Relaxed crystal structures

Dy5Rh6Sn18 (F-43m), relaxed in r2SCAN:
{"group": "F-43m", "cell": {"a": 13.921}, "sites": [["Dy", "4a", 0, 0, 0], ["Dy", "16e", 0.3687, 0.3687, 0.3687], ["Rh", "24f", 0.2543, 0, 0], ["Sn", "4c", 0.25, 0.25, 0.25], ["Sn", "4d", 0.75, 0.75, 0.75], ["Sn", "16e", 0.5842, 0.5842, 0.5842], ["Sn", "48h", 0.1749, 0.1749, 0.9883]]}

CsLiSn2 (Fd-3m), relaxed in r2SCAN:
{"group": "Fd-3m", "origin": 2, "cell": {"a": 13.502}, "sites": [["Cs", "16c", 0, 0, 0], ["Li", "16d", 0.5, 0.5, 0.5], ["Sn", "32e", 0.2968, 0.2968, 0.2968]]}

Ta2RhIrSn2 (F-43m), relaxed in r2SCAN:
{"group": "F-43m", "cell": {"a": 12.349}, "sites": [["Ta", "4a", 0, 0, 0], ["Ta", "4b", 0.5, 0.5, 0.5], ["Ta", "24g", 0.0001, 0.25, 0.25], ["Rh", "16e", 0.1249, 0.1249, 0.1249], ["Ir", "16e", 0.6251, 0.6251, 0.6251], ["Sn", "4c", 0.25, 0.25, 0.25], ["Sn", "4d", 0.75, 0.75, 0.75], ["Sn", "24f", 0.2481, 0, 0]]}

Cs2MgSn4 (F-43m), relaxed in r2SCAN:
{"group": "F-43m", "cell": {"a": 10.534}, "sites": [["Cs", "4b", 0.5, 0.5, 0.5], ["Cs", "4d", 0.75, 0.75, 0.75], ["Mg", "4c", 0.25, 0.25, 0.25], ["Sn", "16e", 0.0969, 0.0969, 0.0969]]}

Cs2BeSn4 (F-43m), relaxed in r2SCAN:
{"group": "F-43m", "cell": {"a": 9.927}, "sites": [["Cs", "4b", 0.5, 0.5, 0.5], ["Cs", "4d", 0.75, 0.75, 0.75], ["Be", "4c", 0.25, 0.25, 0.25], ["Sn", "16e", 0.1044, 0.1044, 0.1044]]}

Cs19K5Sn24 (F-43m), relaxed in r2SCAN:
{"group": "F-43m", "cell": {"a": 21.775}, "sites": [["K", "4b", 0.5, 0.5, 0.5], ["K", "16e", 0.3563, 0.3563, 0.3563], ["Cs", "4d", 0.75, 0.75, 0.75], ["Cs", "24f", 0.2907, 0, 0], ["Cs", "48h", 0.3296, 0.3296, -0.0004], ["Sn", "16e", 0.0481, 0.0481, 0.0481], ["Sn", "16e", 0.2013, 0.2013, 0.2013], ["Sn", "16e", 0.5819, 0.5819, 0.5819], ["Sn", "48h", 0.6762, 0.6762, 0.5802]]}

Ta2RhIrSn2 (I-42d), relaxed in r2SCAN:
{"group": "I-42d", "cell": {"a": 6.177, "c": 12.344}, "sites": [["Rh", "4a", 0, 0, 0], ["Ir", "4b", 0, 0, 0.5], ["Sn", "8d", 0.2448, 0.25, 0.125], ["Ta", "8d", 0.748, 0.25, 0.125]]}

Ta2RhIrSn2 (Pmma), relaxed in r2SCAN:
{"group": "Pmma", "cell": {"a": 5.621, "b": 4.603, "c": 7.995}, "sites": [["Ta", "2a", 0, 0, 0], ["Ta", "2d", 0, 0.5, 0.5], ["Rh", "2e", 0.25, 0, 0.3337], ["Ir", "2f", 0.25, 0.5, 0.8335], ["Sn", "2e", 0.25, 0, 0.6643], ["Sn", "2f", 0.25, 0.5, 0.169]]}
